Relaxed structures from a DFT study of O on C's site at the 90° Shockley partial in C (Fd-3m)

They can include metastable forms and reference structures, such as a clean host or a free molecule. Learned potentials proposed many of the starting structures, and made any amorphous part.

The defect in the dipole's cell (C575O, charge +1, net moment 1 μB), relaxed in r2SCAN:
576
Lattice="12.3639 -12.4029 0.0097 13.8274 12.4029 -0.0127 0 0 10.0687" pbc="T T T"
C 12.923 -10.568 0.013
C 14.336 -10.036 0.015
C 9.909 -8.525 0.009
C 14.277 -8.492 0.011
C 11.361 -7.993 0.01
C 15.701 -7.959 0.009
C 6.917 -6.468 0.01
C 11.338 -6.441 0.009
C 15.688 -6.433 0.008
C 12.797 -5.925 0.01
C 17.129 -5.926 0.002
C 12.817 -4.38 0.011
C 17.146 -4.407 0.01
C 5.402 -3.851 0.002
C 14.283 -3.873 0.011
C 18.593 -3.922 0.02
C 9.895 -3.844 0.006
C 18.63 -2.394 0.035
C 9.958 -2.289 0.01
C 14.348 -2.331 0.012
C 2.362 -1.815 0.013
C 11.476 -1.79 0.01
C 15.815 -1.832 0.012
C 15.934 -0.285 0.012
C 2.197 -0.247 0.03
C 11.626 -0.244 0.021
C 0.709 0.265 0.011
C 4.98 0.317 0.045
C 13.109 0.261 0.011
C 17.662 1.743 -0.002
C 13.25 1.807 0.01
C 22.37 1.76 0.002
C 4.833 1.894 0.006
C 8.997 1.93 0.018
C 19.239 2.209 0.03
C 14.739 2.315 0.008
C 23.809 2.329 -0.001
C 10.43 2.377 0.008
C 19.262 3.803 0.011
C 10.486 3.902 0.004
C 14.814 3.86 0.006
C 20.751 4.341 0.003
C 11.933 4.395 0.003
C 16.299 4.365 0.006
C 11.956 5.927 0
C 16.318 5.921 0.002
C 7.638 5.951 -0.005
C 9.08 6.439 0.005
C 13.402 6.44 -0.001
C 17.789 6.439 0.002
C 9.078 7.951 0.015
C 13.385 7.981 -0.005
C 17.769 8.007 -0.004
C 10.505 8.463 -0.01
C 14.823 8.505 -0.005
C 14.759 10.052 -0.006
C 20.068 -1.935 0.095
C 8.775 0.447 0.175
C 20.375 -0.466 0.385
C 7.273 0.458 0.843
C 21.9 -0.447 1.079
C 6.946 1.946 1.139
C 7.661 -3.816 1.234
C 7.673 -2.234 1.204
C 22.117 -1.943 1.248
C 24.744 0.245 1.241
C 8.326 2.476 1.248
C 5.481 4.46 1.23
C 12.594 10.032 1.245
C 14.005 10.566 1.249
C 13.857 12.137 1.249
C 10.75 -10.588 1.264
C 12.175 -10.051 1.269
C 12.107 -8.505 1.268
C 16.424 -8.468 1.261
C 9.146 -8.029 1.267
C 13.543 -7.981 1.269
C 9.127 -6.452 1.264
C 13.524 -6.439 1.268
C 17.842 -6.437 1.255
C 19.285 -5.954 1.264
C 6.178 -5.943 1.268
C 10.601 -5.928 1.268
C 14.97 -5.924 1.267
C 19.291 -4.455 1.274
C 6.17 -4.35 1.258
C 10.616 -4.367 1.268
C 14.99 -4.39 1.268
C 20.722 -3.967 1.303
C 12.101 -3.861 1.27
C 16.442 -3.892 1.268
C 20.721 -2.472 1.334
C 16.498 -2.357 1.27
C 3.131 -2.322 1.273
C 12.168 -2.314 1.273
C 17.947 -1.879 1.278
C 4.59 -1.762 1.281
C 13.656 -1.808 1.272
C 9.262 -1.741 1.251
C 13.781 -0.262 1.272
C 18.065 -0.32 1.256
C 4.437 -0.199 1.342
C 9.514 -0.19 1.314
C 15.262 0.243 1.267
C 2.892 0.293 1.302
C 10.971 0.283 1.287
C 19.893 1.689 1.326
C 11.1 1.832 1.271
C 15.434 1.787 1.267
C 2.713 1.856 1.267
C 21.535 2.217 1.263
C 12.564 2.33 1.269
C 16.964 2.284 1.269
C 4.1 2.405 1.258
C 17.025 3.837 1.266
C 21.49 3.814 1.258
C 12.636 3.872 1.264
C 8.346 3.962 1.257
C 18.525 4.332 1.272
C 9.785 4.427 1.26
C 14.102 4.38 1.263
C 9.801 5.938 1.263
C 14.126 5.925 1.259
C 18.533 5.919 1.262
C 11.238 6.44 1.258
C 15.586 6.441 1.259
C 11.227 7.966 1.255
C 15.567 7.994 1.256
C 12.651 8.492 1.252
C 17.022 8.525 1.256
C 19.531 0.155 1.449
C 7.37 -0.158 2.317
C 22.499 0.199 2.428
C 6.205 2.471 2.435
C 12.926 -10.568 2.528
C 14.337 -10.034 2.532
C 9.905 -8.529 2.523
C 14.277 -8.493 2.528
C 11.36 -7.996 2.525
C 15.7 -7.967 2.524
C 6.918 -6.468 2.526
C 11.338 -6.443 2.526
C 15.686 -6.441 2.524
C 8.391 -5.927 2.52
C 12.798 -5.926 2.526
C 17.123 -5.937 2.519
C 12.818 -4.381 2.527
C 17.136 -4.427 2.525
C 8.395 -4.341 2.511
C 18.575 -3.961 2.527
C 14.283 -3.873 2.527
C 5.433 -3.821 2.522
C 9.89 -3.837 2.527
C 18.593 -2.477 2.537
C 22.829 -2.406 2.515
C 9.942 -2.278 2.533
C 14.35 -2.331 2.528
C 5.391 -2.221 2.514
C 2.354 -1.817 2.526
C 11.469 -1.786 2.536
C 15.814 -1.833 2.527
C 7.02 -1.699 2.451
C 15.935 -0.284 2.52
C 24.043 -0.296 2.471
C 2.191 -0.246 2.535
C 17.395 0.189 2.496
C 0.713 0.264 2.517
C 13.11 0.262 2.542
C 17.651 1.739 2.544
C 13.252 1.807 2.53
C 22.339 1.76 2.493
C 4.808 1.943 2.525
C 8.965 1.879 2.518
C 14.742 2.315 2.527
C 23.799 2.32 2.505
C 10.415 2.354 2.526
C 19.261 3.809 2.548
C 10.477 3.892 2.521
C 14.816 3.86 2.523
C 6.202 3.968 2.472
C 20.754 4.344 2.522
C 11.93 4.389 2.521
C 16.302 4.366 2.523
C 7.632 4.456 2.508
C 11.954 5.923 2.517
C 16.321 5.925 2.518
C 7.639 5.955 2.518
C 9.083 6.437 2.525
C 13.4 6.438 2.516
C 17.796 6.446 2.519
C 9.081 7.941 2.535
C 13.384 7.979 2.512
C 17.779 8.024 2.513
C 10.503 8.467 2.515
C 14.821 8.503 2.512
C 14.755 10.049 2.509
C 11.854 10.545 2.498
C 19.977 -1.948 2.629
C 11.617 -0.243 2.553
C 8.822 0.318 2.555
C 19.245 2.229 2.576
C 5.029 0.446 2.697
C 19.655 -0.464 2.915
C 6.52 0.454 3.376
C 18.145 -0.448 3.624
C 21.96 -0.321 3.717
C 24.737 0.245 3.745
C 6.849 1.934 3.67
C 10.742 -10.59 3.776
C 12.172 -10.053 3.784
C 12.105 -8.507 3.785
C 16.423 -8.463 3.788
C 9.158 -8.011 3.783
C 13.542 -7.983 3.786
C 9.135 -6.445 3.78
C 13.523 -6.441 3.786
C 17.844 -6.437 3.775
C 6.178 -5.943 3.784
C 10.605 -5.923 3.783
C 14.968 -5.927 3.784
C 19.285 -5.948 3.786
C 6.17 -4.353 3.778
C 10.62 -4.366 3.784
C 14.989 -4.396 3.786
C 19.293 -4.446 3.793
C 20.729 -3.962 3.806
C 12.105 -3.86 3.786
C 16.436 -3.902 3.784
C 7.657 -3.817 3.769
C 20.723 -2.459 3.829
C 16.49 -2.377 3.786
C 3.121 -2.331 3.779
C 12.174 -2.315 3.789
C 7.666 -2.231 3.752
C 17.925 -1.93 3.771
C 22.098 -1.897 3.763
C 4.559 -1.763 3.777
C 13.664 -1.807 3.788
C 9.223 -1.741 3.811
C 13.8 -0.262 3.793
C 4.288 -0.192 3.839
C 15.288 0.244 3.784
C 2.842 0.287 3.804
C 10.922 0.289 3.823
C 20.131 1.72 3.841
C 11.091 1.832 3.791
C 15.44 1.789 3.787
C 2.708 1.859 3.785
C 12.563 2.328 3.786
C 16.959 2.287 3.785
C 21.586 2.291 3.782
C 4.1 2.42 3.785
C 8.29 2.395 3.759
C 17.025 3.841 3.784
C 21.525 3.846 3.777
C 8.329 3.925 3.767
C 12.635 3.871 3.781
C 18.523 4.344 3.79
C 9.776 4.407 3.777
C 14.102 4.379 3.78
C 5.484 4.457 3.752
C 9.795 5.926 3.779
C 14.126 5.924 3.776
C 18.532 5.923 3.781
C 11.237 6.432 3.774
C 15.586 6.439 3.776
C 11.228 7.958 3.769
C 15.566 7.991 3.772
C 12.652 8.49 3.768
C 17.017 8.521 3.771
C 12.596 10.034 3.761
C 14.008 10.567 3.764
C 13.861 12.137 3.755
C 9.368 -0.194 3.86
C 20.51 0.174 3.943
C 6.428 -0.177 4.83
C 12.923 -10.568 5.047
C 14.336 -10.036 5.049
C 9.91 -8.524 5.043
C 14.277 -8.492 5.046
C 11.362 -7.993 5.044
C 15.701 -7.959 5.043
C 6.919 -6.466 5.044
C 11.339 -6.44 5.043
C 15.689 -6.433 5.043
C 8.393 -5.929 5.037
C 12.799 -5.924 5.044
C 17.13 -5.926 5.037
C 8.4 -4.351 5.028
C 12.819 -4.379 5.045
C 17.148 -4.407 5.043
C 5.402 -3.85 5.037
C 14.287 -3.871 5.045
C 9.896 -3.844 5.041
C 22.834 -2.423 5.019
C 5.343 -2.293 5.027
C 9.959 -2.289 5.045
C 14.356 -2.328 5.046
C 2.362 -1.815 5.047
C 11.477 -1.79 5.045
C 15.831 -1.831 5.041
C 6.796 -1.725 4.962
C 15.998 -0.29 5.018
C 24.093 -0.289 5.004
C 17.554 0.197 4.984
C 22.647 0.191 4.962
C 0.708 0.265 5.045
C 13.116 0.261 5.046
C 17.696 1.739 5.018
C 13.254 1.806 5.045
C 22.373 1.76 5.03
C 4.833 1.893 5.04
C 14.745 2.313 5.043
C 23.81 2.329 5.032
C 10.43 2.378 5.042
C 6.207 2.452 4.967
C 19.269 3.81 5.048
C 10.486 3.902 5.039
C 14.817 3.859 5.04
C 6.197 3.958 5.001
C 20.756 4.347 5.036
C 7.631 4.446 5.023
C 11.933 4.396 5.038
C 16.302 4.363 5.04
C 7.638 5.95 5.031
C 11.956 5.927 5.035
C 16.319 5.92 5.037
C 9.082 6.434 5.039
C 13.402 6.44 5.033
C 17.79 6.44 5.037
C 9.081 7.94 5.045
C 13.385 7.981 5.029
C 17.769 8.007 5.031
C 10.506 8.46 5.022
C 14.823 8.505 5.03
C 14.759 10.052 5.028
C 11.861 10.542 5.014
C 18.595 -3.923 5.051
C 18.634 -2.396 5.057
C 20.08 -1.947 5.116
C 2.196 -0.247 5.064
C 11.628 -0.244 5.056
C 4.98 0.317 5.08
C 8.997 1.93 5.053
C 19.259 2.222 5.056
C 8.774 0.448 5.21
C 20.413 -0.467 5.359
C 7.273 0.458 5.877
C 21.913 -0.447 6.101
C 7.673 -2.234 6.238
C 6.945 1.946 6.173
C 10.75 -10.588 6.298
C 12.176 -10.051 6.304
C 12.107 -8.504 6.303
C 16.425 -8.467 6.296
C 9.148 -8.029 6.301
C 13.544 -7.98 6.303
C 9.128 -6.452 6.299
C 13.525 -6.438 6.303
C 17.842 -6.434 6.29
C 19.284 -5.951 6.3
C 6.179 -5.942 6.303
C 10.602 -5.927 6.302
C 14.972 -5.921 6.302
C 10.617 -4.366 6.302
C 14.994 -4.387 6.303
C 19.293 -4.448 6.309
C 6.17 -4.35 6.293
C 20.73 -3.981 6.329
C 12.103 -3.86 6.304
C 16.449 -3.886 6.302
C 7.662 -3.816 6.268
C 20.74 -2.492 6.344
C 3.131 -2.322 6.307
C 12.171 -2.313 6.306
C 16.511 -2.348 6.304
C 17.967 -1.869 6.308
C 22.129 -1.944 6.276
C 4.59 -1.762 6.316
C 13.664 -1.806 6.304
C 9.263 -1.741 6.285
C 13.8 -0.263 6.3
C 18.125 -0.322 6.302
C 9.515 -0.19 6.348
C 15.304 0.244 6.288
C 24.743 0.245 6.274
C 2.892 0.293 6.336
C 10.972 0.283 6.321
C 11.101 1.832 6.305
C 15.451 1.785 6.297
C 2.713 1.856 6.301
C 21.544 2.216 6.295
C 12.565 2.33 6.303
C 16.98 2.276 6.298
C 4.1 2.405 6.293
C 8.326 2.476 6.283
C 17.032 3.833 6.298
C 21.494 3.815 6.291
C 12.636 3.872 6.298
C 8.346 3.962 6.292
C 18.529 4.332 6.307
C 9.785 4.426 6.296
C 14.103 4.379 6.297
C 5.482 4.462 6.266
C 9.801 5.936 6.298
C 14.126 5.925 6.294
C 18.534 5.92 6.298
C 11.238 6.44 6.293
C 15.587 6.44 6.293
C 11.228 7.966 6.288
C 15.567 7.994 6.29
C 12.652 8.492 6.286
C 17.022 8.526 6.291
C 12.595 10.032 6.278
C 14.005 10.567 6.284
C 13.856 12.137 6.284
C 4.436 -0.199 6.376
C 19.577 0.156 6.364
C 19.923 1.686 6.355
C 7.37 -0.158 7.351
C 8.395 -4.342 7.546
C 22.833 -2.405 7.549
C 5.391 -2.221 7.548
C 7.02 -1.699 7.485
C 24.044 -0.295 7.508
C 22.504 0.199 7.466
C 22.342 1.757 7.528
C 23.801 2.32 7.54
C 6.205 2.472 7.469
C 6.202 3.969 7.507
C 7.632 4.457 7.543
C 13.384 7.98 7.546
C 17.779 8.024 7.548
C 14.821 8.503 7.547
C 14.755 10.05 7.543
C 11.857 10.546 7.533
C 12.926 -10.568 7.562
C 14.337 -10.033 7.567
C 9.906 -8.53 7.558
C 14.277 -8.492 7.562
C 11.36 -7.996 7.56
C 15.702 -7.964 7.559
C 6.918 -6.469 7.56
C 11.338 -6.443 7.56
C 15.689 -6.436 7.559
C 8.39 -5.928 7.554
C 12.799 -5.925 7.561
C 17.128 -5.93 7.554
C 12.819 -4.38 7.561
C 17.142 -4.413 7.561
C 14.286 -3.871 7.561
C 18.583 -3.938 7.568
C 5.433 -3.821 7.557
C 9.89 -3.838 7.561
C 18.61 -2.426 7.576
C 9.942 -2.279 7.566
C 14.355 -2.329 7.561
C 20.024 -1.995 7.614
C 2.353 -1.817 7.56
C 11.47 -1.786 7.569
C 15.825 -1.829 7.562
C 15.95 -0.282 7.554
C 2.19 -0.246 7.57
C 11.62 -0.243 7.583
C 17.451 0.205 7.565
C 0.712 0.265 7.552
C 8.822 0.318 7.589
C 13.117 0.262 7.569
C 17.666 1.742 7.583
C 13.255 1.806 7.561
C 4.808 1.943 7.559
C 8.965 1.879 7.552
C 19.246 2.212 7.606
C 14.747 2.313 7.557
C 10.415 2.354 7.56
C 19.265 3.804 7.581
C 10.478 3.892 7.555
C 14.818 3.859 7.555
C 20.755 4.34 7.556
C 11.93 4.389 7.555
C 16.304 4.364 7.555
C 11.954 5.923 7.552
C 16.322 5.924 7.552
C 7.639 5.957 7.553
C 9.083 6.436 7.561
C 13.4 6.438 7.551
C 17.797 6.446 7.553
C 9.083 7.941 7.569
C 10.504 8.467 7.551
O 19.984 -0.524 7.696
C 5.03 0.446 7.731
C 6.52 0.454 8.41
C 6.849 1.934 8.704
C 10.742 -10.59 8.812
C 12.172 -10.053 8.819
C 12.105 -8.506 8.82
C 16.423 -8.462 8.822
C 9.156 -8.016 8.819
C 13.543 -7.982 8.82
C 9.133 -6.448 8.815
C 13.523 -6.44 8.82
C 17.845 -6.434 8.809
C 6.178 -5.945 8.818
C 10.604 -5.925 8.818
C 14.969 -5.925 8.819
C 19.286 -5.944 8.82
C 6.169 -4.353 8.813
C 10.619 -4.367 8.818
C 14.988 -4.394 8.82
C 19.293 -4.437 8.829
C 20.728 -3.955 8.84
C 12.104 -3.861 8.82
C 16.437 -3.897 8.821
C 7.657 -3.817 8.804
C 16.488 -2.376 8.825
C 3.121 -2.331 8.813
C 12.173 -2.315 8.822
C 7.666 -2.231 8.786
C 17.938 -1.89 8.835
C 22.105 -1.894 8.804
C 4.559 -1.763 8.812
C 13.663 -1.807 8.82
C 9.224 -1.741 8.845
C 17.939 -0.415 8.824
C 13.795 -0.261 8.822
C 21.969 -0.317 8.77
C 15.277 0.246 8.818
C 24.737 0.246 8.782
C 2.842 0.287 8.838
C 11.092 1.832 8.824
C 15.436 1.79 8.819
C 2.708 1.86 8.819
C 12.563 2.328 8.818
C 16.955 2.29 8.822
C 21.583 2.278 8.817
C 4.1 2.421 8.82
C 8.291 2.396 8.793
C 17.023 3.841 8.818
C 21.518 3.838 8.812
C 8.329 3.925 8.801
C 12.635 3.871 8.814
C 18.522 4.34 8.824
C 9.776 4.408 8.812
C 14.102 4.378 8.813
C 5.485 4.458 8.786
C 9.795 5.928 8.815
C 14.126 5.923 8.81
C 18.531 5.922 8.814
C 11.237 6.433 8.809
C 15.586 6.438 8.81
C 11.227 7.959 8.805
C 15.566 7.991 8.806
C 12.652 8.491 8.803
C 17.017 8.521 8.805
C 12.596 10.034 8.797
C 14.008 10.567 8.8
C 13.861 12.137 8.79
C 20.729 -2.44 8.866
C 4.288 -0.192 8.873
C 9.368 -0.194 8.893
C 10.922 0.289 8.855
C 20.104 1.694 8.869
C 20.53 0.18 9.026
C 6.428 -0.177 9.864
C 6.796 -1.725 9.996
C 24.092 -0.289 10.043
C 22.646 0.192 10.012
C 6.207 2.452 10.001
C 6.198 3.958 10.035
C 8.392 -5.931 10.071
C 8.399 -4.351 10.062
C 22.831 -2.421 10.06
C 5.343 -2.293 10.061
C 17.448 0.204 10.065
C 7.631 4.447 10.056
C 11.86 10.542 10.052
